Relaxed structures from a DFT study of the aqueous cleavage of the B-O bond of [B(OH)F2-OSiH3]⁻ (a cluster model of borosilicate glass) by water; 3 further explicit waters

They can include metastable forms and fragments. Learned potentials proposed many of the starting structures.

The reactants' complex (1 B, 2 F, 12 H, 6 O and 1 Si atoms, charge -1, singlet), relaxed in B3LYP-D4 in a continuum of water:
22
pbc="F F F"
O 0.33 -1.037 1.527
B 1.545 -0.565 0.911
F 2.319 0.236 1.833
F 2.338 -1.701 0.568
O 1.306 0.238 -0.297
Si 1.582 1.841 -0.515
O -2.376 0.879 -1.036
O -0.572 -0.993 -1.89
O -1.609 0.955 1.6
O -0.984 -2.92 0.091
H -0.341 -0.321 1.591
H 3.032 2.163 -0.509
H 1.02 2.197 -1.841
H 0.914 2.667 0.524
H -2.175 1.697 -1.516
H -1.754 0.202 -1.413
H -0.787 -1.771 -1.327
H 0.166 -0.565 -1.395
H -1.166 1.802 1.76
H -1.89 0.993 0.651
H -0.471 -2.289 0.665
H -0.425 -3.708 0.02

The products' complex (1 B, 2 F, 12 H, 6 O and 1 Si atoms, charge -1, singlet), relaxed in B3LYP-D4 in a continuum of water:
22
pbc="F F F"
O 1.241 -0.367 -1.156
B 0.217 -1.394 -1.327
F 0.001 -1.642 -2.729
F 0.653 -2.631 -0.747
O -0.612 -0.635 1.878
Si 0.496 -1.606 2.623
O 0.496 2.194 -0.948
O -2.026 1.406 -1.648
O -0.188 2.155 1.785
O -1.016 -1.013 -0.673
H 2.046 -0.574 -1.652
H 1.864 -1.4 2.083
H 0.143 -3.042 2.485
H 0.483 -1.234 4.058
H 0.86 1.275 -1.073
H 1.1 2.794 -1.41
H -1.154 1.846 -1.504
H -2.147 1.394 -2.609
H 0.088 2.259 0.85
H -0.349 1.191 1.875
H -0.789 -0.784 0.893
H -1.405 -0.194 -1.055

An intermediate (1 B, 2 F, 12 H, 6 O and 1 Si atoms, charge -1, singlet), relaxed in B3LYP-D4 in a continuum of water:
22
pbc="F F F"
O 1.5 -0.145 -1.015
B 2.449 -0.662 -0.253
F 2.652 -0.329 1.038
F 3.321 -1.568 -0.741
O -0.217 1.229 0.102
Si -0.117 2.833 0.308
O -2.311 -0.05 -0.93
O -0.548 -2.018 -1.787
O 0.24 -2.806 0.853
O -0.436 -0.433 2.178
H -0.383 0.228 1.43
H 1.216 3.365 -0.108
H -0.318 3.225 1.735
H -1.145 3.567 -0.488
H -1.564 0.501 -0.556
H -2.677 0.478 -1.655
H -1.264 -1.384 -1.544
H 0.25 -1.456 -1.767
H -0.003 -1.99 1.347
H -0.061 -2.626 -0.062
H 0.783 0.486 -0.524
H -1.369 -0.444 2.437

An intermediate (1 B, 2 F, 12 H, 6 O and 1 Si atoms, charge -1, singlet), relaxed in B3LYP-D4 in a continuum of water:
22
pbc="F F F"
O 0.947 -0.08 -1.4
B 1.543 0.556 -2.364
F 1.605 1.92 -2.462
F 2.185 -0.053 -3.407
O -0.253 1.193 0.414
Si -0.237 2.844 0.438
O -2.507 -0.54 0.31
O 0.775 -2.721 -1.132
O -0.802 -2.635 1.158
O 0.416 -0.488 2.505
H -0.093 -0.24 3.291
H -1 3.268 1.636
H -0.88 3.409 -0.776
H 1.149 3.372 0.527
H -2.015 -1.347 0.58
H -1.816 0.154 0.335
H 0.28 -3.06 -1.892
H 0.855 -1.737 -1.291
H -0.333 -1.965 1.704
H -0.244 -2.725 0.349
H 0.255 0.696 -0.346
H 0.17 0.179 1.822
